Relaxed structures: Pm-3m LaCd(100) on P21/c HfO2(10-1)

7 cells of LaCd(100) on 3 of HfO2(10-1), with [021] along [111]; the film is strained by +2.0% and −4.6% in the plane and +2.4% along its normal. The learned potential PET-MAD placed the film on the substrate, for up to three pairs of terminations. DFT then relaxed up to 6 Å on each side of the interface, with the rest of the substrate held and the rest of the film rigid, and the same atoms of each slab alone.

The interface (21 Cd, 60 Hf, 21 La and 120 O atoms), relaxed in r2SCAN+rVV10:
222
Lattice="5.1704 6.7011 0 -10.3409 6.7011 0 0 0 44.8" pbc="T T F"
O -5.58 5.865 6.773
O -0.41 5.865 6.773
O -5.58 12.566 6.773
Hf -0.172 0.942 7.71
O -1.224 2.889 7.681
Hf -5.342 7.643 7.71
Hf -0.172 7.643 7.71
O -6.394 9.59 7.681
O -1.224 9.59 7.681
O 1.231 2.549 7.894
O -3.94 9.25 7.894
O 1.231 9.25 7.894
Hf -5.08 4.399 8.089
Hf 0.091 4.399 8.089
Hf -5.08 11.1 8.089
O -9.373 6.367 8.732
O -4.202 6.368 8.732
O 0.968 6.367 8.732
O -6.844 7.423 8.94
O -1.673 7.423 8.94
O 3.497 7.423 8.94
Hf -2.427 2.687 9.38
Hf -7.597 9.388 9.38
Hf -2.427 9.388 9.38
O -6.49 4.677 9.584
O -1.319 4.677 9.584
O -6.49 11.378 9.584
O -3.838 4.205 9.921
O 1.332 4.205 9.921
O -3.838 10.906 9.921
Hf -7.963 6.146 10.133
Hf -2.792 6.146 10.133
Hf 2.378 6.146 10.133
O -8.628 8.094 10.661
O -3.457 8.094 10.661
O 1.713 8.094 10.661
O -0.878 2.514 10.854
O -6.049 9.215 10.854
O -0.878 9.215 10.854
Hf -5.387 4.398 11.498
Hf -0.217 4.398 11.498
Hf -5.387 11.099 11.498
O -6.411 6.389 11.65
O -1.241 6.389 11.65
O 3.93 6.389 11.65
O -9.086 5.922 11.919
O -3.916 5.922 11.919
O 1.255 5.922 11.919
Hf 0.209 1.22 12.026
Hf -4.961 7.921 12.026
Hf 0.209 7.921 12.026
O -4.323 3.136 12.69
O 0.848 3.136 12.69
O -4.323 9.838 12.69
O -1.737 4.235 12.853
O -6.908 10.936 12.853
O -1.737 10.936 12.853
Hf -7.542 6.173 13.487
Hf -2.371 6.173 13.487
Hf 2.799 6.173 13.487
O -1.334 1.446 13.627
O -6.504 8.147 13.627
O -1.334 8.147 13.627
O -9.007 7.668 13.89
O -3.837 7.668 13.89
O 1.334 7.668 13.89
Hf -2.799 2.941 14.03
Hf -7.97 9.642 14.03
Hf -2.799 9.642 14.03
O -3.433 4.879 14.664
O 1.737 4.879 14.664
O -3.433 11.58 14.664
O -6.018 5.977 14.827
O -0.848 5.977 14.827
O 4.323 5.977 14.827
Hf -0.214 1.214 15.461
Hf -5.384 7.915 15.461
Hf -0.214 7.915 15.461
O -1.252 3.188 15.602
O -6.422 9.889 15.602
O -1.251 9.889 15.602
O -3.919 2.709 15.864
O 1.252 2.709 15.864
O -3.919 9.41 15.864
Hf -4.956 4.683 16.004
Hf 0.214 4.683 16.004
Hf -4.956 11.385 16.004
O -9.493 6.621 16.639
O -4.323 6.621 16.639
O 0.848 6.621 16.639
O -6.908 7.72 16.801
O -1.737 7.72 16.801
O 3.433 7.72 16.801
Hf -2.371 2.956 17.436
Hf -7.542 9.657 17.436
Hf -2.371 9.657 17.436
O -6.504 4.93 17.576
O -1.334 4.93 17.576
O -6.504 11.631 17.576
O -3.837 4.452 17.839
O 1.334 4.452 17.839
O -3.837 11.153 17.839
Hf -7.97 6.426 17.979
Hf -2.799 6.426 17.979
Hf 2.371 6.426 17.979
O -8.604 8.363 18.613
O -3.433 8.363 18.613
O 1.737 8.363 18.613
O -0.848 2.761 18.776
O -6.018 9.462 18.776
O -0.848 9.462 18.776
Hf -5.384 4.698 19.41
Hf -0.214 4.698 19.41
Hf -5.385 11.399 19.41
O -6.422 6.673 19.551
O -1.251 6.673 19.551
O 3.919 6.673 19.551
O -9.089 6.194 19.813
O -3.919 6.194 19.813
O 1.252 6.194 19.813
Hf 0.214 1.467 19.953
Hf -4.956 8.168 19.953
Hf 0.214 8.168 19.953
O -4.323 3.404 20.588
O 0.848 3.404 20.588
O -4.323 10.106 20.588
O -6.908 4.503 20.75
O -1.737 4.503 20.75
O 3.433 4.503 20.75
Hf -7.535 6.442 21.389
Hf -2.38 6.414 21.415
Hf 2.796 6.434 21.409
O -1.338 1.712 21.509
O -6.494 8.408 21.538
O -1.335 8.397 21.551
O -8.99 7.947 21.772
O -3.832 7.928 21.79
O 1.326 7.931 21.807
Hf -2.807 3.21 21.911
Hf 2.37 3.23 21.923
Hf -2.797 9.917 21.938
O -3.43 11.842 22.541
O -3.485 5.113 22.562
O 1.717 5.151 22.601
O 4.341 6.266 22.731
O -0.93 6.238 22.85
O -6.093 6.273 22.832
Hf -0.178 1.501 23.326
O -1.228 3.449 23.448
Hf -5.337 8.188 23.354
Hf -0.251 8.167 23.399
O -1.262 10.131 23.547
O -6.373 10.156 23.453
O -3.921 2.955 23.795
O 1.296 2.967 23.792
O -3.896 9.67 23.783
Hf -4.909 11.683 23.93
Hf 0.193 4.934 24.035
Hf -5.005 4.953 24.002
O -4.227 6.86 24.48
O -9.374 6.951 24.491
O 0.835 6.901 24.583
O -1.613 1.322 24.739
O -1.599 8.013 24.912
O -6.515 8.109 25.035
Hf -2.462 3.193 25.227
Hf -7.447 10.05 25.263
O 3.887 5.266 25.4
Hf -2.412 9.972 25.42
O -6.532 5.199 25.494
O -1.369 4.954 25.579
O -3.833 11.474 25.728
O -3.868 4.671 25.816
O 1.419 4.712 25.756
Hf -2.771 6.579 25.811
Hf 2.425 6.666 25.776
Hf -7.899 6.804 25.854
O -3.366 8.513 26.608
O -8.325 8.721 26.588
O -2.978 1.962 26.766
La -5.258 11.918 27.667
La -5.654 4.934 27.801
La -5.475 8.503 27.751
La 1.395 3.745 28.116
La -2.213 4.16 28.362
La -1.778 8.451 28.497
La 1.951 7.55 28.904
Cd -7.962 6.897 29.391
Cd -0.368 1.528 29.856
Cd -3.372 10.698 30.112
Cd -3.82 6.447 30.231
Cd -4.717 3.213 30.44
Cd -0.353 5.837 30.372
Cd 3.557 4.866 30.457
La -5.468 8.93 31.943
La 1.259 3.305 32.104
La -6.291 5.441 32.145
La 2.045 7.28 32.135
La -1.779 8.235 32.203
La -2.343 4.245 32.269
La -4.557 12.99 32.258
Cd -0.961 1.946 34.182
Cd 3.471 4.818 34.182
Cd -0.222 5.775 34.182
Cd -3.915 6.733 34.182
Cd -7.608 7.69 34.182
Cd 0.517 9.605 34.182
Cd -3.177 10.562 34.182
La 1.254 3.374 36.181
La -2.439 4.331 36.181
La -6.133 5.288 36.181
La 1.993 7.203 36.181
La -1.701 8.16 36.181
La -5.394 9.118 36.181
La -4.655 12.947 36.181
Cd -0.961 1.94 38.065
Cd 3.471 4.812 38.065
Cd -0.222 5.769 38.065
Cd -3.915 6.726 38.065
Cd -7.608 7.684 38.065
Cd 0.517 9.598 38.065
Cd -3.176 10.556 38.065

The strained slab of Pm-3m LaCd(100) alone (21 Cd and 21 La atoms), relaxed in r2SCAN+rVV10:
42
Lattice="5.1704 6.7011 0 -10.3409 6.7011 0 0 0 23.04" pbc="T T F"
La 1.274 3.234 6.704
La -2.424 4.206 6.703
La -6.114 5.145 6.699
La 2.009 7.065 6.694
La -1.684 8.024 6.706
La -5.381 8.991 6.694
La -4.639 12.816 6.706
Cd -0.956 1.81 8.519
Cd 3.485 4.678 8.525
Cd -0.199 5.63 8.524
Cd -3.912 6.601 8.521
Cd -7.58 7.539 8.522
Cd 0.54 9.455 8.521
Cd -3.165 10.419 8.523
La 1.271 3.235 10.521
La -2.424 4.202 10.524
La -6.114 5.149 10.525
La 2.011 7.068 10.528
La -1.683 8.024 10.521
La -5.378 8.987 10.528
La -4.638 12.817 10.522
Cd -0.946 1.804 12.501
Cd 3.486 4.676 12.501
Cd -0.207 5.633 12.501
Cd -3.9 6.591 12.501
Cd -7.593 7.548 12.501
Cd 0.532 9.463 12.501
Cd -3.162 10.42 12.501
La 1.269 3.232 14.501
La -2.424 4.189 14.501
La -6.117 5.146 14.501
La 2.008 7.061 14.501
La -1.686 8.018 14.501
La -5.379 8.976 14.501
La -4.64 12.805 14.501
Cd -0.945 1.798 16.384
Cd 3.486 4.67 16.384
Cd -0.207 5.627 16.384
Cd -3.9 6.584 16.384
Cd -7.593 7.542 16.384
Cd 0.532 9.456 16.384
Cd -3.161 10.414 16.384

The interface (21 Cd, 60 Hf, 21 La and 120 O atoms), relaxed in r2SCAN+rVV10:
222
Lattice="5.1704 6.7011 0 -10.3409 6.7011 0 0 0 44.8" pbc="T T F"
O -5.58 5.865 6.946
O -0.41 5.865 6.946
O -5.58 12.566 6.946
Hf -0.172 0.942 7.883
O -1.224 2.889 7.853
Hf -5.342 7.643 7.883
Hf -0.172 7.643 7.883
O -6.394 9.59 7.853
O -1.224 9.59 7.853
O 1.231 2.549 8.067
O -3.94 9.25 8.067
O 1.231 9.25 8.067
Hf -5.08 4.399 8.261
Hf 0.091 4.399 8.261
Hf -5.08 11.1 8.261
O -9.373 6.367 8.905
O -4.202 6.368 8.905
O 0.968 6.367 8.905
O -6.844 7.423 9.113
O -1.673 7.423 9.113
O 3.497 7.423 9.113
Hf -2.427 2.687 9.552
Hf -7.597 9.388 9.552
Hf -2.427 9.388 9.552
O -6.49 4.677 9.756
O -1.319 4.677 9.756
O -6.49 11.378 9.756
O -3.838 4.205 10.094
O 1.332 4.205 10.094
O -3.838 10.906 10.094
Hf -7.963 6.146 10.306
Hf -2.792 6.146 10.306
Hf 2.378 6.146 10.306
O -8.628 8.094 10.834
O -3.457 8.094 10.834
O 1.713 8.094 10.834
O -0.878 2.514 11.027
O -6.049 9.215 11.027
O -0.878 9.215 11.027
Hf -5.387 4.398 11.67
Hf -0.217 4.398 11.67
Hf -5.387 11.099 11.67
O -6.411 6.389 11.823
O -1.241 6.389 11.823
O 3.93 6.389 11.823
O -9.086 5.922 12.092
O -3.916 5.922 12.092
O 1.255 5.922 12.092
Hf 0.209 1.22 12.198
Hf -4.961 7.921 12.198
Hf 0.209 7.921 12.198
O -4.323 3.136 12.862
O 0.848 3.136 12.862
O -4.323 9.838 12.862
O -1.737 4.235 13.025
O -6.908 10.936 13.025
O -1.737 10.936 13.025
Hf -7.542 6.173 13.659
Hf -2.371 6.173 13.659
Hf 2.799 6.173 13.659
O -1.334 1.446 13.8
O -6.504 8.147 13.8
O -1.334 8.147 13.8
O -9.007 7.668 14.062
O -3.837 7.668 14.062
O 1.334 7.668 14.062
Hf -2.799 2.941 14.202
Hf -7.97 9.642 14.202
Hf -2.799 9.642 14.202
O -3.433 4.879 14.837
O 1.737 4.879 14.837
O -3.433 11.58 14.837
O -6.018 5.977 14.999
O -0.848 5.977 14.999
O 4.323 5.977 14.999
Hf -0.214 1.214 15.634
Hf -5.384 7.915 15.634
Hf -0.214 7.915 15.634
O -1.252 3.188 15.774
O -6.422 9.889 15.774
O -1.251 9.889 15.774
O -3.919 2.709 16.037
O 1.252 2.709 16.037
O -3.919 9.41 16.037
Hf -4.956 4.683 16.177
Hf 0.214 4.683 16.177
Hf -4.956 11.385 16.177
O -9.493 6.621 16.811
O -4.323 6.621 16.811
O 0.848 6.621 16.811
O -6.908 7.72 16.974
O -1.737 7.72 16.974
O 3.433 7.72 16.974
Hf -2.371 2.956 17.608
Hf -7.542 9.657 17.608
Hf -2.371 9.657 17.608
O -6.504 4.93 17.748
O -1.334 4.93 17.748
O -6.504 11.631 17.748
O -3.837 4.452 18.011
O 1.334 4.452 18.011
O -3.837 11.153 18.011
Hf -7.97 6.426 18.151
Hf -2.799 6.426 18.151
Hf 2.371 6.426 18.151
O -8.604 8.363 18.786
O -3.433 8.363 18.786
O 1.737 8.363 18.786
O -0.848 2.761 18.948
O -6.018 9.462 18.948
O -0.848 9.462 18.948
Hf -5.384 4.698 19.583
Hf -0.214 4.698 19.583
Hf -5.385 11.399 19.583
O -6.422 6.673 19.723
O -1.251 6.673 19.723
O 3.919 6.673 19.723
O -9.089 6.194 19.986
O -3.919 6.194 19.986
O 1.252 6.194 19.986
Hf 0.214 1.467 20.126
Hf -4.956 8.168 20.126
Hf 0.214 8.168 20.126
O -4.323 3.404 20.76
O 0.848 3.404 20.76
O -4.323 10.106 20.76
O -6.908 4.503 20.923
O -1.737 4.503 20.923
O 3.433 4.503 20.923
Hf -7.547 6.428 21.581
Hf -2.37 6.441 21.569
Hf 2.793 6.431 21.573
O -1.327 1.711 21.709
O -6.496 8.399 21.706
O -1.333 8.422 21.689
O -9.003 7.933 21.958
O -3.832 7.945 21.977
O 1.344 7.95 21.96
Hf -2.793 3.225 22.1
Hf 2.378 3.213 22.082
Hf -2.797 9.928 22.091
O -3.446 5.144 22.736
O 1.723 5.13 22.723
O -3.453 11.822 22.735
O -0.858 6.273 22.916
O -6.041 6.267 22.979
O 4.285 6.26 22.963
Hf -0.206 1.474 23.54
Hf -5.36 8.174 23.548
Hf -0.195 8.19 23.518
O -1.231 3.415 23.683
O -6.401 10.103 23.662
O -1.207 10.146 23.655
O 1.293 2.954 23.945
O -3.869 2.973 23.997
O -3.876 9.669 24.011
Hf 0.194 4.967 24.136
Hf -4.939 4.976 24.162
Hf -4.992 11.66 24.171
O -9.378 6.886 24.648
O -4.21 6.932 24.746
O 0.928 6.926 24.66
O -1.616 8.02 24.963
O -1.563 1.312 25.054
O -6.689 8.007 25.084
Hf -2.406 9.987 25.445
Hf -2.412 3.254 25.513
Hf -7.645 9.968 25.453
O -6.513 5.116 25.616
O 3.822 5.116 25.612
O -1.373 5.17 25.562
O 1.353 4.748 25.829
O -3.798 4.731 25.925
O -3.804 11.44 25.912
Hf 2.397 6.632 25.987
Hf -7.944 6.712 26.022
Hf -2.689 6.655 26.049
O -8.573 8.588 26.599
O 1.856 8.586 26.771
O -2.924 8.692 26.953
Cd -5.284 4.802 27.743
Cd -4.688 11.293 28.047
Cd -0.529 3.056 28.217
Cd -5.239 7.856 28.217
Cd -0.356 6.05 28.259
Cd -7.987 9.005 28.731
Cd 2.712 5.405 28.79
La 1.624 8.517 29.016
La -2.267 8.85 29.167
La 0.034 0.36 30.217
La -2.94 5.363 30.176
La -6.779 5.959 30.226
La -5.82 10.029 30.698
La 0.629 4.223 30.922
Cd -0.675 7.121 31.836
Cd -1.853 2.578 31.952
Cd -5.144 3.48 32.011
Cd 2.797 6.141 32.01
Cd -4.322 7.558 32.152
Cd -8.073 8.355 32.316
Cd -3.595 11.415 32.379
La -0.006 0.402 34.18
La 0.732 4.231 34.18
La -2.961 5.188 34.18
La -6.654 6.146 34.18
La 1.471 8.06 34.18
La -2.222 9.018 34.18
La -5.915 9.975 34.18
Cd -1.479 2.793 36.238
Cd -5.173 3.751 36.238
Cd 2.952 5.665 36.238
Cd -0.741 6.622 36.238
Cd -4.434 7.58 36.238
Cd -8.127 8.537 36.238
Cd -3.695 11.409 36.238
La -0.003 0.399 38.053
La 0.736 4.228 38.053
La -2.957 5.185 38.053
La -6.651 6.142 38.053
La 1.474 8.057 38.053
La -2.219 9.014 38.053
La -5.912 9.972 38.053

The strained slab of Pm-3m LaCd(100) alone (21 Cd and 21 La atoms), relaxed in r2SCAN+rVV10:
42
Lattice="5.1704 6.7011 0 -10.3409 6.7011 0 0 0 23.04" pbc="T T F"
Cd -1.341 2.871 6.547
Cd -5.034 3.829 6.547
Cd 3.091 5.743 6.547
Cd -0.603 6.7 6.547
Cd -4.296 7.658 6.547
Cd -7.989 8.615 6.547
Cd -3.557 11.487 6.547
La 0.136 0.478 8.529
La 0.875 4.307 8.529
La -2.818 5.264 8.529
La -6.512 6.222 8.529
La 1.613 8.136 8.529
La -2.08 9.094 8.529
La -5.773 10.051 8.529
Cd -1.342 2.872 10.555
Cd -5.035 3.829 10.555
Cd 3.09 5.743 10.555
Cd -0.603 6.701 10.555
Cd -4.296 7.658 10.555
Cd -7.989 8.615 10.555
Cd -3.557 11.487 10.555
La 0.135 0.479 12.512
La 0.874 4.308 12.512
La -2.819 5.265 12.512
La -6.513 6.222 12.512
La 1.612 8.137 12.512
La -2.081 9.094 12.512
La -5.774 10.052 12.512
Cd -1.338 2.87 14.57
Cd -5.031 3.827 14.57
Cd 3.094 5.742 14.57
Cd -0.599 6.699 14.57
Cd -4.292 7.657 14.57
Cd -7.986 8.614 14.57
Cd -3.554 11.486 14.57
La 0.139 0.475 16.385
La 0.877 4.305 16.385
La -2.816 5.262 16.385
La -6.509 6.219 16.385
La 1.616 8.134 16.385
La -2.077 9.091 16.385
La -5.77 10.048 16.385
